Relaxed structures: Cmcm TaB(001) on Fm-3m MgO(100)

5 cells of TaB(001) on 8 of MgO(100), with [010] along [010]; the film is strained by +2.3% and −3.4% in the plane and +0.2% along its normal. The learned potential PET-MAD placed the film on the substrate, for up to three pairs of terminations. DFT then relaxed up to 6 Å on each side of the interface, with the rest of the substrate held and the rest of the film rigid, and the same atoms of each slab alone.

The interface (40 B, 72 Mg, 72 O and 40 Ta atoms), relaxed in r2SCAN+rVV10:
224
Lattice="-5.9181 5.9181 0 -2.9591 -8.8772 0 0 0 44.8" pbc="T T F"
Mg -2.962 -5.918 7.213
O -4.441 -4.439 7.197
O -1.482 -4.439 7.197
Mg -5.921 -2.959 7.213
Mg -2.962 -2.959 7.213
O -7.4 -1.48 7.197
O -4.441 -1.48 7.197
O -1.482 -1.48 7.197
Mg -5.921 0 7.213
Mg -2.962 0 7.213
Mg -0.003 0 7.213
O -4.441 1.479 7.197
O -1.482 1.479 7.197
Mg -5.921 2.959 7.213
Mg -2.962 2.959 7.213
O -4.441 4.438 7.197
O -2.962 -5.919 9.32
Mg -4.441 -4.439 9.302
Mg -1.482 -4.439 9.302
O -5.921 -2.96 9.32
O -2.962 -2.96 9.32
Mg -7.4 -1.48 9.302
Mg -4.441 -1.48 9.302
Mg -1.482 -1.48 9.302
O -5.921 -0.001 9.32
O -2.962 -0.001 9.32
O -0.003 -0.001 9.32
Mg -4.441 1.479 9.302
Mg -1.482 1.479 9.302
O -5.921 2.958 9.32
O -2.962 2.958 9.32
Mg -4.441 4.438 9.302
Mg -2.961 -5.919 11.396
O -4.44 -4.439 11.414
O -1.481 -4.439 11.414
Mg -5.92 -2.959 11.396
Mg -2.961 -2.959 11.396
O -7.399 -1.48 11.414
O -4.44 -1.48 11.414
O -1.481 -1.48 11.414
Mg -5.92 0 11.396
Mg -2.961 0 11.396
Mg -0.002 0 11.396
O -4.44 1.479 11.414
O -1.481 1.479 11.414
Mg -5.92 2.959 11.396
Mg -2.961 2.959 11.396
O -4.44 4.438 11.414
O -2.959 -5.918 13.496
Mg -4.439 -4.439 13.496
Mg -1.48 -4.439 13.496
O -5.918 -2.959 13.496
O -2.959 -2.959 13.496
Mg -7.398 -1.48 13.496
Mg -4.439 -1.48 13.496
Mg -1.48 -1.48 13.496
O -5.918 0 13.496
O -2.959 0 13.496
O 0 0 13.496
Mg -4.439 1.479 13.496
Mg -1.479 1.48 13.496
O -5.918 2.959 13.496
O -2.959 2.959 13.496
Mg -4.439 4.439 13.496
Mg -2.959 -5.918 15.588
O -4.439 -4.439 15.588
O -1.48 -4.439 15.588
Mg -5.918 -2.959 15.588
Mg -2.959 -2.959 15.588
O -7.398 -1.48 15.588
O -4.439 -1.48 15.588
O -1.48 -1.48 15.588
Mg -5.918 0 15.588
Mg -2.959 0 15.588
Mg 0 0 15.588
O -4.439 1.479 15.588
O -1.479 1.48 15.588
Mg -5.918 2.959 15.588
Mg -2.959 2.959 15.588
O -4.439 4.439 15.588
O -2.959 -5.918 17.681
Mg -4.439 -4.439 17.681
Mg -1.48 -4.439 17.681
O -5.918 -2.959 17.681
O -2.959 -2.959 17.681
Mg -7.398 -1.48 17.681
Mg -4.439 -1.48 17.681
Mg -1.48 -1.48 17.681
O -5.918 0 17.681
O -2.959 0 17.681
O 0 0 17.681
Mg -4.439 1.479 17.681
Mg -1.479 1.48 17.681
O -5.918 2.959 17.681
O -2.959 2.959 17.681
Mg -4.439 4.439 17.681
Mg -2.964 -5.918 19.787
O -7.396 -4.438 19.776
O -4.444 -4.447 19.786
Mg -8.875 -2.956 19.776
Mg -5.913 -2.962 19.786
Mg -2.961 -2.959 19.781
O -7.391 -1.473 19.773
O -4.442 -1.478 19.774
O -1.474 -1.478 19.788
Mg -5.917 -0.001 19.766
Mg -2.956 -0.007 19.787
O -7.396 1.475 19.777
O -4.444 1.474 19.771
O -1.481 1.479 19.776
Mg -5.921 2.963 19.788
Mg -2.963 2.954 19.774
O -2.97 -2.968 21.848
Mg -7.378 -1.467 21.835
Mg -4.448 1.463 21.831
O -2.955 -5.931 21.899
Mg -4.461 -4.464 21.884
Mg -7.394 -4.432 21.891
Mg -1.482 -4.441 21.884
O -5.916 -2.951 21.891
O -8.85 -2.928 21.871
Mg -4.44 -1.478 21.899
Mg -1.461 -1.463 21.896
O -5.918 0.001 21.915
O -2.973 0.003 21.882
Mg -1.488 1.473 21.896
O -5.903 2.945 21.891
O -2.985 2.935 21.884
Mg -2.952 -2.965 23.834
O -7.396 -4.405 23.889
O -1.533 -4.396 23.885
Mg -8.826 -2.906 23.914
O -4.394 -1.522 23.918
O -1.498 1.456 23.901
Mg -3.029 2.905 23.942
Mg -5.932 0.035 24.006
O -1.411 -1.449 24.068
Mg -3.012 -5.907 24.203
O -4.51 -4.546 24.196
Mg -5.861 -2.986 24.237
Mg -2.915 -0.069 24.232
Mg -5.948 3.016 24.181
O -7.318 -1.411 24.374
O -4.488 1.43 24.368
Ta -7.159 -1.108 26.584
Ta -4.701 1.351 26.579
Ta -5.27 -5.114 26.683
Ta -0.664 -0.495 26.731
B -7.055 1.26 26.721
B -4.687 3.677 26.736
B -3.554 -7.01 26.756
B -5.326 -2.801 26.79
Ta -2.985 -2.788 26.786
B -2.982 -0.452 26.793
B -2.824 -7.694 28.231
Ta -2.878 -5.263 28.161
Ta -7.062 -3.497 28.182
Ta -4.698 -1.1 28.198
B -6.359 0.569 28.206
Ta -2.303 1.278 28.19
Ta -6.441 3.002 28.156
B -3.999 2.955 28.216
B -4.633 -3.531 28.26
B -2.26 -1.146 28.267
B -3.576 -6.937 29.812
Ta -5.321 -5.203 29.794
B -5.361 -2.796 29.819
Ta -2.952 -2.834 29.787
Ta -7.094 -1.055 29.793
Ta -0.583 -0.465 29.796
B -2.99 -0.422 29.819
B -7.128 1.345 29.805
Ta -4.728 1.311 29.791
B -4.765 3.709 29.809
B -2.851 -7.673 31.381
Ta -2.894 -5.263 31.371
Ta -7.035 -3.486 31.376
B -4.629 -3.529 31.384
B -2.262 -1.162 31.385
Ta -4.67 -1.119 31.379
B -6.401 0.612 31.377
Ta -2.303 1.247 31.379
Ta -6.444 3.024 31.369
B -4.035 2.981 31.379
B -3.577 -6.941 32.951
Ta -5.314 -5.212 32.951
B -5.353 -2.798 32.951
Ta -2.947 -2.845 32.951
Ta -7.09 -1.069 32.951
Ta -0.58 -0.477 32.951
B -2.985 -0.431 32.951
B -7.128 1.345 32.951
Ta -4.722 1.298 32.951
B -4.761 3.712 32.951
B -2.848 -7.677 34.514
Ta -2.886 -5.269 34.527
Ta -7.029 -3.493 34.527
B -4.624 -3.534 34.514
B -2.257 -1.167 34.514
Ta -4.661 -1.126 34.527
B -6.399 0.609 34.514
Ta -2.294 1.241 34.527
Ta -6.437 3.017 34.527
B -4.032 2.976 34.514
B -3.592 -6.933 36.077
Ta -5.309 -5.215 36.148
B -5.368 -2.79 36.077
Ta -2.941 -2.848 36.148
Ta -7.084 -1.072 36.148
Ta -0.574 -0.48 36.148
B -3 -0.423 36.077
Ta -4.717 1.295 36.148
B -7.143 1.352 36.077
B -4.776 3.719 36.077
B -2.901 -7.623 37.586
Ta -2.855 -5.303 37.644
Ta -6.998 -3.527 37.644
B -4.676 -3.48 37.586
Ta -4.63 -1.16 37.644
B -2.309 -1.113 37.586
B -6.452 0.663 37.586
Ta -2.263 1.207 37.644
Ta -6.406 2.983 37.644
B -4.084 3.03 37.586

The strained slab of Cmcm TaB(001) alone (40 B and 40 Ta atoms), relaxed in r2SCAN+rVV10:
80
Lattice="-5.9181 5.9181 0 -2.9591 -8.8772 0 0 0 24" pbc="T T F"
Ta -5.352 -5.189 6.54
Ta -2.984 -2.822 6.54
Ta -7.127 -1.046 6.54
Ta -0.617 -0.455 6.54
Ta -4.76 1.321 6.54
B -3.542 -6.997 6.574
B -5.317 -2.854 6.574
B -2.95 -0.487 6.574
B -7.093 1.288 6.574
B -4.726 3.655 6.574
Ta -2.91 -5.272 8.017
Ta -7.052 -3.497 8.017
Ta -4.685 -1.13 8.017
Ta -2.318 1.238 8.017
Ta -6.46 3.013 8.017
B -2.838 -7.7 8.071
B -4.613 -3.557 8.071
B -2.246 -1.19 8.071
B -6.389 0.585 8.071
B -4.021 2.953 8.071
B -3.587 -6.949 9.643
Ta -5.325 -5.21 9.628
B -5.363 -2.807 9.643
Ta -2.958 -2.843 9.628
Ta -7.101 -1.067 9.628
Ta -0.591 -0.475 9.628
B -2.995 -0.44 9.643
B -7.138 1.336 9.643
Ta -4.733 1.3 9.628
B -4.771 3.703 9.643
B -2.859 -7.684 11.217
Ta -2.901 -5.275 11.211
Ta -7.044 -3.5 11.211
B -4.634 -3.541 11.217
B -2.267 -1.174 11.217
Ta -4.676 -1.132 11.211
B -6.409 0.601 11.217
Ta -2.309 1.235 11.211
Ta -6.452 3.01 11.211
B -4.042 2.969 11.217
B -3.582 -6.953 12.786
Ta -5.319 -5.224 12.785
Ta -2.952 -2.857 12.785
B -5.357 -2.81 12.786
Ta -7.094 -1.082 12.785
Ta -0.584 -0.49 12.785
B -2.99 -0.443 12.786
B -7.133 1.332 12.786
Ta -4.727 1.286 12.785
B -4.765 3.7 12.786
B -2.853 -7.689 14.348
B -4.628 -3.546 14.348
B -2.261 -1.179 14.348
B -6.404 0.596 14.348
B -4.037 2.964 14.348
Ta -2.891 -5.281 14.362
Ta -7.033 -3.505 14.362
Ta -4.666 -1.138 14.362
Ta -2.299 1.229 14.362
Ta -6.441 3.004 14.362
B -3.597 -6.946 15.911
B -5.372 -2.803 15.911
B -3.005 -0.436 15.911
B -7.148 1.34 15.911
B -4.781 3.707 15.911
Ta -5.313 -5.227 15.983
Ta -2.946 -2.86 15.983
Ta -7.089 -1.084 15.983
Ta -0.579 -0.492 15.983
Ta -4.721 1.283 15.983
B -2.905 -7.635 17.421
B -4.681 -3.493 17.421
B -2.314 -1.125 17.421
B -6.456 0.65 17.421
B -4.089 3.018 17.421
Ta -2.86 -5.315 17.479
Ta -7.002 -3.539 17.479
Ta -4.635 -1.172 17.479
Ta -2.268 1.195 17.479
Ta -6.411 2.971 17.479
